Relaxed structures: Pnma SrNbO3(100) on Pm-3m CoAl(110)

1 cell of SrNbO3(100) on 4 of CoAl(110), with [001] along [001]; the film is strained by −0.9% and −1.1% in the plane and +1.0% along its normal. The learned potential PET-MAD placed the film on the substrate, for up to three pairs of terminations. DFT then relaxed up to 6 Å on each side of the interface, with the rest of the substrate held and the rest of the film rigid, and the same atoms of each slab alone.

The interface (24 Al, 24 Co, 10 Nb, 30 O and 10 Sr atoms), relaxed in r2SCAN+rVV10:
98
Lattice="5.633 0 0 0 7.9663 0 0 0 40.32" pbc="T T F"
Al 1.409 0.005 7.094
Al 4.225 0.005 7.094
Al 1.409 3.988 7.094
Al 4.225 3.988 7.094
Co 0.001 1.994 7.252
Co 2.817 1.994 7.252
Co 0.001 5.978 7.252
Co 2.817 5.978 7.252
Al 1.408 1.991 9.143
Al 4.225 1.991 9.143
Al 1.408 5.974 9.143
Al 4.225 5.974 9.143
Co 0.001 -0.001 9.189
Co 2.817 -0.001 9.189
Co 0.001 3.982 9.189
Co 2.817 3.982 9.189
Al 1.408 0 11.137
Al 4.224 0 11.137
Co 0 1.992 11.146
Co 2.817 1.992 11.146
Al 1.408 3.983 11.137
Al 4.224 3.983 11.137
Co 0 5.975 11.146
Co 2.817 5.975 11.146
Co 2.819 0.002 13.135
Co 5.632 0.002 13.134
Al 1.409 1.992 13.135
Co 2.819 3.981 13.135
Co 5.632 3.981 13.134
Al 1.409 5.975 13.13
Al 4.226 5.975 13.114
Al 4.225 1.992 13.15
Al 1.408 0.015 15.134
Co 0.017 1.992 15.132
Co 2.802 1.992 15.133
Al 1.408 3.968 15.134
Co 2.841 5.975 15.077
Co 5.611 5.975 15.076
Al 4.226 0.003 15.156
Al 4.226 3.98 15.156
Al 1.412 5.975 16.931
Al 4.238 1.992 17.137
Co 2.847 0.002 17.171
Co 2.847 3.981 17.171
Co 5.604 3.989 17.162
Co 5.604 7.96 17.162
Al 1.408 1.992 17.316
Al 4.228 5.975 17.295
Nb 4.162 0.06 19.221
Nb 4.162 3.924 19.221
O 4.176 5.975 19.433
O 4.264 1.991 19.61
Sr 1.343 5.975 19.775
O 2.771 4.049 20.858
O 2.771 7.902 20.859
O 5.537 4.165 21
O 5.536 7.785 21
Sr 4.197 1.992 22.074
Nb 1.391 0.025 22.235
Nb 1.392 3.959 22.235
Sr 4.168 5.975 22.198
O 1.218 1.992 22.325
O 1.545 5.975 22.405
O 2.899 0.182 23.606
O 2.899 3.801 23.604
O 0.121 4.088 23.827
O 0.121 7.862 23.828
Sr 1.407 1.992 25.024
Nb 4.21 0 25.105
O 4.431 1.992 25.132
Nb 4.211 3.984 25.104
O 3.99 5.975 25.076
Sr 1.381 5.976 25.185
O 2.679 0.162 26.417
O 2.678 3.822 26.415
O 5.496 4.149 26.657
O 5.494 7.801 26.66
O 1.647 5.976 27.792
Sr 4.175 1.993 27.898
Nb 1.394 4.013 27.966
Nb 1.394 7.938 27.967
O 1.169 1.993 28.067
Sr 4.224 5.975 28.07
O 2.997 0.097 29.192
O 2.997 3.889 29.194
O 0.156 4.323 29.518
O 0.158 7.621 29.521
O 4.465 1.991 30.519
Sr 1.361 1.992 30.772
Nb 4.217 4.005 30.848
O 3.911 5.977 30.85
Nb 4.218 7.953 30.848
Sr 1.33 5.977 31.399
O 2.781 0.366 32.029
O 2.784 3.613 32.029
O 5.524 0.152 32.22
O 5.522 3.83 32.217
Sr 4.202 1.992 33.239

The strained slab of Pnma SrNbO3(100) alone (10 Nb, 30 O and 10 Sr atoms), relaxed in r2SCAN+rVV10:
50
Lattice="5.633 0 0 0 7.9663 0 0 0 26.88" pbc="T T F"
Sr 0.57 5.975 6.603
O 3.602 5.975 6.823
O 1.641 0.071 7.046
O 3.754 1.992 7.022
O 1.641 3.914 7.046
Nb 3.512 0.058 7.088
Nb 3.512 3.926 7.087
O 5.092 4.139 8.244
O 5.092 7.811 8.244
Nb 1.397 0.024 9.112
Nb 1.397 3.96 9.111
O 1.451 5.975 9.115
O 1.281 1.992 9.282
Sr 4.323 1.992 9.505
Sr 4.128 5.975 9.579
O 2.874 0.103 10.607
O 2.875 3.88 10.606
O 0.168 4.084 10.889
O 0.167 7.866 10.89
Nb 4.205 0 12.135
Sr 1.402 1.992 12.054
Nb 4.206 3.983 12.133
O 3.985 5.974 12.105
O 4.426 1.991 12.162
Sr 1.376 5.975 12.215
O 2.674 0.161 13.446
O 2.673 3.822 13.445
O 5.491 4.149 13.686
O 5.489 7.801 13.689
O 1.641 5.976 14.822
Sr 4.17 1.993 14.927
Nb 1.389 4.013 14.996
Nb 1.388 7.938 14.997
O 1.163 1.993 15.097
Sr 4.219 5.975 15.099
O 2.992 0.097 16.222
O 2.992 3.888 16.223
O 0.151 4.323 16.548
O 0.153 7.62 16.55
O 4.46 1.991 17.549
Sr 1.355 1.992 17.802
Nb 4.211 4.005 17.877
O 3.906 5.977 17.879
Nb 4.213 7.952 17.877
Sr 1.324 5.976 18.428
O 2.776 0.366 19.058
O 2.779 3.613 19.058
O 5.519 0.152 19.25
O 5.517 3.83 19.247
Sr 4.197 1.992 20.269

The interface (24 Al, 24 Co, 10 Nb, 30 O and 10 Sr atoms), relaxed in r2SCAN+rVV10:
98
Lattice="5.633 0 0 0 7.9663 0 0 0 38.4" pbc="T T F"
Al 1.409 0.005 6.566
Al 4.225 0.005 6.566
Al 1.409 3.988 6.566
Al 4.225 3.988 6.566
Co 0.001 1.994 6.725
Co 2.817 1.994 6.725
Co 0.001 5.978 6.725
Co 2.817 5.978 6.725
Al 1.408 1.991 8.616
Al 4.225 1.991 8.616
Al 1.408 5.974 8.616
Al 4.225 5.974 8.616
Co 0.001 -0.001 8.662
Co 2.817 -0.001 8.662
Co 0.001 3.982 8.662
Co 2.817 3.982 8.662
Al 1.408 0 10.61
Al 4.224 0 10.61
Co 0 1.992 10.619
Co 2.817 1.992 10.619
Al 1.408 3.983 10.61
Al 4.224 3.983 10.61
Co 0 5.975 10.619
Co 2.817 5.975 10.619
Co 2.812 0 12.617
Co 5.631 0 12.624
Al 1.403 1.991 12.591
Al 4.224 1.991 12.596
Co 2.812 3.983 12.617
Co 5.631 3.982 12.624
Al 1.402 5.974 12.591
Al 4.224 5.974 12.594
Al 1.405 0.001 14.637
Al 4.218 0 14.624
Co 0.004 1.992 14.598
Co 2.801 1.991 14.563
Al 1.405 3.981 14.637
Al 4.217 3.982 14.623
Co 0.002 5.974 14.593
Co 2.804 5.974 14.557
Al 4.163 1.99 16.496
Al 4.162 5.974 16.499
Al 1.439 1.99 16.596
Al 1.442 5.973 16.563
Co 2.779 3.982 16.707
Co 5.617 3.983 16.686
Co 2.779 7.964 16.707
Co 5.617 7.964 16.687
O 0.018 4.033 18.606
O 0.018 7.907 18.608
Nb 1.856 3.99 18.965
Nb 1.856 7.954 18.965
O 1.697 1.988 19.353
O 1.885 5.971 19.421
Sr 4.704 1.988 19.525
Sr 4.635 5.97 19.593
O 3.23 0.102 20.563
O 3.229 3.873 20.562
O 0.385 4.054 21.164
O 0.385 7.887 21.166
Sr 1.702 1.988 21.985
Nb 4.444 3.985 22.228
Sr 1.641 5.971 22.183
O 4.19 5.971 22.232
Nb 4.444 7.957 22.229
O 4.53 1.988 22.291
O 2.856 0.142 23.541
O 2.857 3.833 23.54
O 0.026 4.145 23.801
O 0.024 7.796 23.804
Sr 4.361 1.988 25.034
O 1.337 1.987 25.136
Nb 1.558 3.978 25.114
O 1.777 5.971 25.091
Nb 1.556 7.963 25.115
Sr 4.386 5.971 25.195
O 3.088 0.161 26.427
O 3.091 3.815 26.424
O 0.273 4.14 26.666
O 0.273 7.802 26.671
Sr 1.546 1.986 27.84
O 4.156 5.972 27.934
O 4.588 1.988 28.021
Nb 4.372 3.987 27.995
Nb 4.373 7.957 27.996
Sr 1.519 5.968 28.111
O 2.708 0.161 29.141
O 2.708 3.815 29.138
O 5.59 4.135 29.593
O 5.589 7.807 29.596
Sr 4.457 1.986 30.759
O 1.727 5.972 30.763
Nb 1.746 0.016 30.86
O 1.309 1.988 30.91
Nb 1.744 3.957 30.859
Sr 4.516 5.971 31.111
O 3.272 0.072 31.876
O 3.273 3.903 31.875

The strained slab of Pnma SrNbO3(100) alone (10 Nb, 30 O and 10 Sr atoms), relaxed in r2SCAN+rVV10:
50
Lattice="5.633 0 0 0 7.9663 0 0 0 26.88" pbc="T T F"
O 5.468 4.017 6.735
O 5.465 7.922 6.741
Sr 4.288 1.99 7.624
O 1.55 1.985 7.746
Nb 1.391 3.995 7.727
O 1.742 5.97 7.728
Nb 1.388 7.947 7.733
Sr 4.289 5.967 7.779
O 3.147 0.104 8.966
O 3.146 3.868 8.968
O 0.421 4.076 9.428
O 0.422 7.859 9.432
Sr 1.602 1.987 10.494
O 4.196 5.968 10.502
O 4.555 1.985 10.58
Nb 4.39 3.979 10.562
Nb 4.389 7.958 10.563
Sr 1.581 5.967 10.697
O 2.841 0.132 11.886
O 2.843 3.839 11.887
O 0.019 4.143 12.129
O 0.017 7.794 12.132
Sr 4.355 1.986 13.362
Nb 1.551 3.976 13.442
O 1.771 5.968 13.419
Nb 1.55 7.961 13.443
O 1.33 1.985 13.464
Sr 4.379 5.969 13.523
O 3.081 0.159 14.755
O 3.084 3.812 14.752
O 0.266 4.138 14.994
O 0.266 7.8 14.999
Sr 1.539 1.984 16.168
O 4.582 1.986 16.349
Nb 4.366 3.985 16.323
O 4.149 5.97 16.262
Nb 4.366 7.954 16.324
Sr 1.513 5.966 16.439
O 2.702 0.159 17.469
O 2.701 3.813 17.466
O 5.583 4.133 17.921
O 5.583 7.805 17.924
Sr 4.45 1.984 19.087
O 1.72 5.97 19.091
Nb 1.739 0.014 19.188
O 1.302 1.986 19.238
Nb 1.737 3.955 19.187
Sr 4.51 5.968 19.439
O 3.266 0.07 20.204
O 3.267 3.901 20.203
